Relaxed structures: amorphous Si15Se50S35

A learned potential made each cell by melting and quenching, and DFT then relaxed it at 0 K.

A cell of the glass, with its volume free (35 S, 50 Se and 15 Si atoms), relaxed in r2SCAN+rVV10:
100
Lattice="14.5545 0 0 0 14.5545 0 0 0 14.5545" pbc="T T T"
S 1.943 12.846 0.021
S 9.988 7.291 0.268
S 4.735 10.151 0.629
Se 9.485 11.385 0.864
Se 1.38 0.304 1.013
Se 14.402 5.91 1.037
Se 13.6 11.236 1.05
Se 4.037 6.891 1.145
S 1.288 11.428 1.228
Se 12.365 2.302 1.391
Se 11.509 8.391 1.429
Si 5.509 0.116 1.475
Si 6.701 2.491 1.486
Se 12.564 14.468 1.509
S 4.638 2.061 1.736
S 7.515 0.582 2.058
Si 5.055 8.663 2.137
S 4.615 13.014 2.423
S 10.735 13.766 2.496
S 7.11 8.262 2.581
Se 10.21 9.959 2.618
Se 7.431 4.208 2.802
Se 0.687 4.717 2.865
S 1.005 14.38 3.109
Se 5.408 4.957 3.748
S 0.752 9.077 3.942
S 4.439 9.356 4.061
Se 2.671 0.774 4.194
S 1.91 6.032 4.17
Si 6.57 9.346 4.308
Se 13.61 10.427 4.491
S 7.423 11.318 4.452
Se 11.134 13.008 4.522
Se 4.325 13.683 4.521
Se 13.138 2.099 5.004
S 12.98 6.453 4.976
Si 0.386 7.282 5.031
S 4.492 3.501 5.147
Se 10.383 0.285 5.841
S 0.246 3.104 5.998
Se 7.688 2.207 6.181
S 7.256 8.563 6.178
S 9.939 5.463 6.359
Si 7.506 10.66 6.478
S 13.897 11.089 6.564
Se 0.236 13.124 6.614
S 12.091 1.188 6.807
Si 5.831 3.405 6.807
Se 1.359 1.545 7.123
Si 13.157 6.853 7.081
Se 2.501 12.663 7.137
Si 8.572 4.05 7.18
S 0.625 7.484 7.16
S 6.768 5.215 7.353
Se 11.588 8.477 7.458
S 9.306 11.192 7.513
Se 6.614 13.567 7.599
Se 5.694 11.376 7.657
S 12.842 5.154 8.335
S 4.612 2.582 8.387
Si 10.7 5.27 8.374
Si 8.369 12.656 8.758
S 9.691 3.449 8.884
Se 0.187 1.58 9.18
Se 4.308 5.953 9.314
Se 12.433 9.715 9.359
Se 2.925 13.187 9.389
S 9.669 14.192 9.462
Se 2.588 9.567 9.561
Se 9.996 6.812 9.926
Se 5.17 3.907 10.075
Se 1.049 3.466 10.242
S 2.448 6.346 10.469
Se 13.837 8.43 10.647
Se 1.776 11.542 10.572
S 7.696 11.908 10.641
Se 6.639 0.892 10.994
Si 8.326 13.891 11.119
Se 13.034 13.563 11.205
Si 3.091 8.212 11.325
Se 10.144 5.359 11.768
Se 2.41 2.743 12.036
Se 5.205 8.092 12.177
S 11.906 2.351 12.297
Se 12.47 5.398 12.26
Se 13.534 0.917 12.493
S 11.951 12.133 12.479
Se 12.747 7.688 12.62
Si 7.007 0.802 13.225
Se 9.485 8.691 13.175
Se 1.907 8.783 13.197
Se 13.396 10.718 13.306
Se 8.989 14.17 13.261
Se 0.972 3.128 13.816
Se 1.305 5.501 13.815
S 7.172 2.818 13.963
S 5.398 14.15 13.962
Si 4.003 8.497 14.073
S 8.141 10.087 14.217
Se 10.79 2.476 14.265

A cell of the glass, with its volume free (35 S, 50 Se and 15 Si atoms), relaxed in r2SCAN+rVV10:
100
Lattice="14.472 0 0 0 14.472 0 0 0 14.472" pbc="T T T"
Se 8.732 14.281 -0.001
Se 0.25 10.199 0.08
S 10.911 14.285 0.235
Se 13.902 1.613 0.297
Se 8.327 2.166 0.279
S 4.356 12.906 0.366
Se 8.848 5.38 0.994
Se 11.797 8.497 1.214
S 4.763 1.563 1.406
S 0.593 6.768 1.449
Se 0.639 12.079 1.531
S 3.515 14.363 1.51
Se 6.724 8.383 1.744
Si 14.028 8.639 1.651
Se 6.735 6.053 1.774
S 3.399 9.667 2.212
Se 1.501 3.224 2.317
Se 11.358 14.072 2.391
Se 10.41 5.229 2.74
Si 1.683 10.695 2.979
Se 13.859 3.95 3.207
Se 11 7.436 3.177
Se 6.04 12.12 3.18
S 11.191 1.653 3.294
Se 5.659 1.997 3.33
Se 7.846 0.856 3.416
Se 3.568 6.069 3.381
S 2.934 3.908 3.769
Se 0.125 9.226 3.773
Si 4.331 10.735 3.804
S 8.644 9.598 4.095
S 12.91 2.238 4.234
S 2.601 11.716 4.605
Si 7.014 10.8 4.747
Se 1.757 0.436 5.177
S 5.337 9.601 5.295
S 6.393 5.161 5.415
Se 4.383 6.12 5.544
Se 11.719 10.871 5.491
Se 8.157 1.172 5.653
Se 9.168 3.372 5.651
Se 14.196 13.933 5.703
Si 9.528 10.373 5.875
Se 7.769 6.681 6.202
Se 12.803 7.175 6.19
S 8.025 11.837 6.329
S 2.098 2.178 6.516
S 4.978 14.364 6.767
Si 11.887 9.129 6.983
Se 0.244 12.251 7.28
S 9.812 8.997 7.493
Si 3.693 1.356 7.678
Si 9.887 3.231 7.792
S 10.478 13.493 7.937
S 11.777 2.27 8.088
Si 13.943 7.472 8.131
Se 1.758 7.584 8.103
S 3.725 11.254 8.092
Se 5.057 3.12 8.223
S 3.496 4.665 8.224
Se 7.993 5.967 8.454
Si 4.45 13.217 8.489
S 10.081 5.199 8.565
S 13.122 9.371 8.702
S 8.624 1.843 8.838
Se 5.155 7.804 8.753
S 6.727 9.361 8.763
Si 10.508 0.843 9.054
S 13.771 13.055 9.089
Se 11.721 12.238 9.273
Se 2.95 0.136 9.459
Si 5.291 10.772 9.452
Se 13.644 5.812 9.648
S 6.117 12.707 9.757
Si 1.333 6.44 10.066
Se 2.798 4.715 10.401
S 4.638 7.899 10.914
S 10.481 7.88 10.887
Se 11.006 0.338 11.224
S 4.454 9.952 11.274
S 13.241 2.965 11.403
Se 7.515 3.911 11.378
Se 11.072 2.628 11.774
S 1.516 7.769 11.781
Se 8.634 10.891 11.775
Se 10.718 9.808 11.926
Se 0.528 14.279 11.905
Se 7.574 6.138 12.113
Se 1.871 12.332 12.229
Se 9.898 6.455 12.446
Se 13.926 7.815 12.622
Se 3.968 13.262 12.679
Se 6.656 2.732 13.231
S 1.083 4.581 13.307
Si 13.732 3.447 13.408
S 1.211 1.068 13.556
Se 7.596 10.962 13.86
Si 14.244 6.062 14.095
Se 6.033 9.225 14.113
S 12.444 4.925 14.263

A cell of the glass, with its volume free (35 S, 50 Se and 15 Si atoms), relaxed in r2SCAN+rVV10:
100
Lattice="14.4106 0 0 0 14.4106 0 0 0 14.4106" pbc="T T T"
Si 5.176 9.918 0.314
Se 14.268 10.33 0.383
S 3.88 11.626 0.449
Se 10.849 6.568 0.508
Se 13.527 0.52 0.706
S 7.234 10.283 0.725
Se 4.496 4.239 0.952
Se 12.471 5.08 1.35
Se 4.709 1.922 1.404
Se 4.426 8.135 1.513
S 9.659 3.278 1.736
S 7.578 5.704 1.82
Se 14.133 6.564 2.096
Se 9.353 7.104 2.19
Se 12.576 13.434 2.191
S 7.681 13.178 2.523
Se 0.076 9.743 2.642
Si 7.116 11.125 2.676
S 1.615 1.244 2.787
Se 0.662 3.268 2.884
Se 10.454 10.905 2.857
S 10.839 0.122 3.139
S 3.554 1.596 3.251
Se 8.495 2.768 3.459
S 7.162 4.73 3.468
Si 9.557 12.891 3.55
Si 4.761 8.987 3.619
S 5.186 11.084 3.611
Se 1.233 11.52 3.684
Se 8.59 10.023 4.064
S 13.351 3.04 4.266
Se 14.089 6.676 4.437
S 3.723 5.126 4.454
S 2.953 8.544 4.68
Se 6.225 7.796 4.905
Se 12.156 8.045 4.869
Se 13.868 12.412 4.926
Se 5.888 0.186 5.339
Si 4.156 6.963 5.45
Se 10.159 5.19 5.738
S 9.158 12.727 5.671
S 9.689 0.211 6.279
Se 13.917 2.96 6.349
Se 11.905 0.033 6.42
Si 4.146 4.325 6.377
S 11.145 7.082 6.527
S 6.134 3.529 6.632
S 3.31 12.645 6.585
Se 2.955 2.456 6.809
Se 13.612 10.981 6.8
Si 5.11 1.676 6.884
Si 5.294 13.312 7.127
Se 14.325 5.202 7.212
Se 10.709 3.542 7.263
Se 3.953 6.268 7.606
Se 3.211 10.67 7.64
S 6.514 11.655 7.687
Si 11.992 13.418 8.469
S 5.277 0.455 8.619
Se 14.053 12.444 8.6
Se 8.748 3.589 8.654
S 10.29 12.157 8.816
Se 9.018 8.304 9.004
Se 0.715 4.392 9.247
Se 4.904 11.14 9.169
Se 13.265 7.636 9.611
S 7.007 8.098 9.719
S 11.96 9.483 9.885
Se 11.716 0.515 10.133
S 13.413 3.407 10.266
Se 6.798 5.96 10.431
Si 10.007 13.448 10.484
S 8.206 0.179 10.64
S 1.561 0.644 10.625
Se 9.503 3.385 10.832
S 0.626 8.004 10.799
S 10.287 8.941 10.832
Se 10.705 5.41 11.124
Se 2.197 11.401 11.447
S 12.618 4.503 11.777
Se 5.236 13.22 11.791
Se 4.476 2.492 11.964
Si 1.36 13.456 12.029
Si 2.414 1.595 12.34
S 13.754 12.844 12.4
Se 9.87 12.292 12.452
Se 6.169 6.115 12.646
Se 3.777 6.24 12.562
S 5.071 9.599 12.617
S 0.297 7.281 12.749
Si 4.077 11.498 12.736
Si 8.444 14.063 12.706
S 12.894 0.193 13.025
Se 1.352 3.405 13.254
Si 3.534 4.096 13.298
Se 6.438 13.879 13.723
S 2.277 14.364 13.715
S 9.682 0.915 13.868
Se 1.395 8.701 13.965
Se 8.567 2.822 14.294

A cell of the glass, with its volume free (35 S, 50 Se and 15 Si atoms), relaxed in r2SCAN+rVV10:
100
Lattice="14.2749 0 0 0 14.2749 0 0 0 14.2749" pbc="T T T"
S 0.342 4.021 0.35
Se 0.937 12.065 0.475
Se 2.406 7.408 0.65
Se 3.138 11.058 0.702
Se 10.627 9.935 0.952
Se 12.835 0.414 1.146
Se 7.057 7.21 1.171
S 7.132 3.653 1.31
Se 6.733 9.589 1.316
Se 4.883 3.752 1.627
S 10.74 3.098 1.705
S 10.489 7.856 1.786
S 4.411 1.671 1.928
Se 7.987 13.39 1.896
Se 5.741 12.531 2.045
Se 2.914 9.368 2.161
Se 0.515 3.462 2.442
S 13.936 8.67 2.548
Se 11.205 13.833 2.642
Si 11.989 8.079 3.232
Si 10.719 1.701 3.312
Se 1.453 5.304 3.621
Si 6.422 9.576 3.578
S 5.67 11.546 4.018
Se 4.957 1.26 4.079
S 12.115 6.129 4.093
Se 8.162 5.483 4.235
S 5.293 7.915 4.343
Se 8.731 1.663 4.466
Si 13.841 9.535 4.502
S 0.596 11.403 4.527
S 11.707 9.68 4.641
S 8.222 9.196 4.693
Se 3.247 14.13 4.73
S 1.414 1.119 4.839
Se 12.258 2.514 4.767
S 3.072 4.333 4.791
Si 7.215 7.372 5.136
S 9.461 12.641 5.686
Si 9.733 0.458 6.144
Si 12.63 6.796 6.056
Se 0.262 8.079 6.119
S 14.06 12.121 6.306
S 11.78 1.053 6.394
Si 7.932 4.936 6.433
Se 6.344 3.298 6.612
Se 1.129 1.913 6.819
Se 2.238 4.133 6.783
S 10.833 7.552 6.981
Se 3.737 9.771 7.064
S 7.223 6.798 7.185
S 12.959 5.114 7.326
S 6.137 12.48 7.367
S 9.588 4.138 7.514
Si 8.286 12.631 7.467
Se 1.476 12.595 7.635
Si 11.001 5.686 7.98
Se 8.751 0.477 8.196
S 5.375 9.144 8.392
Se 2.088 10.553 8.579
S 5.721 3.833 8.74
Se 8.74 10.784 8.718
Si 6.446 10.955 8.811
Se 4.017 2.584 9.132
S 13.561 8.366 9.363
Se 12.417 1.012 9.836
Se 1.083 3.198 9.83
S 2.31 6.691 9.753
S 11.085 5.988 10.093
Se 12.964 3.172 10.3
S 12.547 9.847 10.368
S 3.264 13.576 10.432
S 7.523 6.284 10.459
S 5.885 11.687 10.742
Se 4.668 0.919 10.838
Si 0.71 7.665 10.798
Se 9.188 3.011 10.956
Si 1.68 5.07 11.022
Si 9.317 5.277 11.036
Se 1.301 13.908 11.39
Se 10.573 12.745 11.451
S 14.255 5.99 11.923
Se 7.059 2.926 11.967
Se 11.463 8.793 11.974
S 1.268 9.316 12.022
Se 5.894 9.864 11.958
Se 12.383 14.149 11.969
Se 8.272 9.417 12.234
Se 8.607 13.618 12.302
Si 7.795 7.192 12.377
S 3.17 4.557 12.476
Se 3.048 8.261 12.936
Se 9.559 6.019 13.187
Se 1.866 2.997 13.371
S 6.024 6.839 13.54
Se 1.704 13.995 13.728
Se 12.493 9.808 13.893
Se 7.433 2.066 14.125
Se 11.342 1.757 14.227
Se 8.508 12.202 14.222

A cell of the glass, with its volume free (35 S, 50 Se and 15 Si atoms), relaxed in r2SCAN+rVV10:
100
Lattice="14.3316 0 0 0 14.3316 0 0 0 14.3316" pbc="T T T"
Se 3.877 10.597 0.01
S 10.066 10.489 0.09
S 11.624 4.352 0.19
Se 12.876 7.35 0.232
S 2.871 4.341 0.317
Si 3.867 6.23 0.274
Se 13.684 9.541 0.396
S 8.164 13.703 0.506
Se 6.68 2.793 0.571
Se 9.923 8.306 0.599
S 4.913 14.114 0.757
Si 1.281 5.662 0.885
Se 6.084 10.654 0.931
S 5.842 6.392 1.003
Si 6.732 0.684 1.406
S 8.673 3.395 1.365
S 2.449 7.386 1.411
S 0.212 4.675 2.442
Se 8.402 8.285 2.421
S 14.202 9.882 2.576
Se 14.141 13.389 2.782
Si 5.5 6.246 3.128
S 10.875 5.911 3.215
Se 12.696 0.815 3.29
Se 12.824 11.388 3.276
S 6.957 0.881 3.51
Se 1.828 1.874 3.491
S 7.142 4.991 3.745
Se 5.335 8.427 3.761
Se 3.593 5.286 3.965
Se 7.334 13.093 4.036
Se 3.216 14.21 3.975
Se 14.29 6.196 4.076
Si 9.855 7.554 4.07
Se 9.658 13.034 4.12
Se 4.58 3.256 4.703
Se 12.273 5.366 4.866
S 10.992 9.172 4.889
S 0.884 2.416 5.31
Se 13.214 1.248 5.488
S 6.375 4.24 5.512
S 9.977 0.123 5.829
S 8.756 7.028 5.814
Se 4.434 7.952 5.944
S 7.846 10.309 5.864
Se 2.287 13.299 5.854
Si 9.444 8.983 6.367
Se 5.592 13.318 6.727
Se 0.719 9.364 6.751
Se 4.437 10.121 6.876
Se 9.877 3.885 7.132
Se 2.056 5.42 7.053
S 13.322 8.115 7.328
S 8.991 13.743 7.468
Si 6.598 9.944 7.568
Se 7.141 0.556 7.684
Se 3.559 14.138 7.673
S 11.038 2.313 8.124
Se 14.005 12.847 8.135
Se 0.113 4.844 8.244
S 4.673 3.694 8.274
Se 10.364 9.225 8.428
S 3.719 5.577 8.454
S 6.992 8.04 8.491
Se 0.903 10.894 8.519
S 11.877 12.498 8.705
Se 9.946 5.447 8.943
Se 13.838 6.955 9.108
S 7.326 11.192 9.146
Si 8.35 9.346 9.513
S 9.845 1.917 9.757
Se 6.138 3.721 9.847
Se 1.833 1.693 10.174
Si 10.229 3.872 10.597
Se 4.4 9.265 10.816
Si 11.91 12.168 10.818
S 12.306 4.016 11.102
Se 2.745 12.25 11.125
Se 3.952 0.972 11.163
Se 12.285 9.998 11.471
S 9.876 12.336 11.506
Se 1.219 3.324 11.63
S 13.188 13.691 11.601
Se 4.867 2.983 11.749
Se 8.644 8.755 11.688
S 5.478 7.736 12.016
Se 6.305 12.403 12.073
Se 8.714 4.427 12.222
Si 4.429 11.102 12.161
Si 10.164 10.365 12.284
S 4.02 6.363 12.475
Se 1.264 10.975 12.496
Si 12.332 3.01 12.995
S 10.73 1.574 13.18
Se 0.09 2.231 13.437
S 0.146 6.166 13.491
Se 12.974 13.236 13.741
Si 9.829 3.37 13.933
Se 0.87 12.479 14.229
Si 6.346 12.704 14.329

A cell of the glass, with its volume free (35 S, 50 Se and 15 Si atoms), relaxed in r2SCAN+rVV10:
100
Lattice="14.2666 0 0 0 14.2666 0 0 0 14.2666" pbc="T T T"
Se 13.206 2.632 0.075
Se 5.545 2.683 0.059
S 0.541 12.188 0.131
Si 12.226 4.663 0.341
S 9.586 10.293 0.444
Si 4.153 12.643 0.367
Se 9.56 1.206 0.712
Se 6.344 13.284 0.688
Se 2.719 0.08 0.936
Se 13.262 13.573 0.938
Se 10.138 8.338 1.249
Si 5.49 9.79 1.233
Se 9.42 3.498 1.489
Si 5.789 1.008 1.624
S 3.72 10.926 1.577
S 5.085 7.75 1.723
S 12.444 5.576 2.258
Se 11.733 12.387 2.282
S 3.919 0.912 2.629
S 1.313 3.798 2.636
Se 7.232 10.118 2.663
Se 8.983 0.437 2.833
S 7.87 6.165 2.957
Si 6.687 7.948 3.124
S 7.082 1.553 3.248
Se 1.994 7.722 3.289
Si 13.625 4.196 3.385
Se 13.536 9.415 3.357
Se 10.151 9.155 3.536
Se 12.308 2.336 3.64
S 12.594 12.253 4.318
S 1.049 0.376 4.514
Si 1.931 4.561 4.545
Se 3.454 6.26 4.456
Se 11.917 8.182 4.612
Si 1.034 9.119 4.797
Si 7.573 6.146 5.08
Si 13.414 1.06 5.195
S 6.41 7.924 5.238
Se 7.012 12.161 5.22
Se 10.394 4.458 5.305
Se 4.777 11.507 5.344
Se 14.154 5.198 5.36
S 1.553 11.128 5.407
S 11.875 13.837 5.454
S 6.412 4.392 5.561
S 3.067 3.131 5.685
Si 1.793 1.488 6.194
Se 9.453 6.381 6.334
S 0.935 8.268 6.736
Se 7.277 13.885 6.801
S 4.578 9.884 6.878
Se 10.764 2.992 7.149
Se 14.073 2.021 7.177
Se 3.153 0.057 7.367
Si 1.454 10.265 7.363
S 6.044 4.62 7.56
S 4.499 6.091 7.694
Se 8.798 2.631 8.283
S 3.325 10.57 8.357
Se 8.645 12.821 8.365
S 14.147 13.052 8.433
Se 7.457 9.287 8.491
Se 12.071 13.44 8.847
Se 12.177 5.686 8.898
S 0.098 10.984 8.867
S 2.897 3.237 9.248
Si 3.475 1.187 9.34
Se 4.996 7.217 9.449
Se 7.191 11.368 9.513
Se 12.841 7.819 9.599
S 5.563 0.859 9.733
Se 8.762 4.587 9.695
Se 9.165 8.175 9.711
Se 0.892 7.701 9.83
Se 10.856 4.663 10.622
S 13.947 3.039 10.729
Si 1.751 2.641 10.946
S 6.069 2.555 10.881
S 2.231 0.568 10.974
S 4.07 5.897 11.057
Se 12.21 14.004 11.239
Se 10.289 0.867 11.521
Se 9.853 11.431 11.683
Se 8.489 8.144 11.944
Se 1.486 8.199 12.131
Se 8.722 13.325 12.305
Se 4.452 9.928 12.438
Se 3.807 12.222 12.405
S 6.948 2.142 12.637
Se 7.377 6.166 12.594
S 0.019 11.468 12.563
Si 14.245 3.822 12.685
S 2.106 3.658 12.793
Se 5.084 6.754 12.783
Se 13.857 9.304 12.881
Se 13.307 5.868 13.004
S 11.084 11.045 13.5
S 6.348 10.119 13.587
S 10.161 4.68 14.067
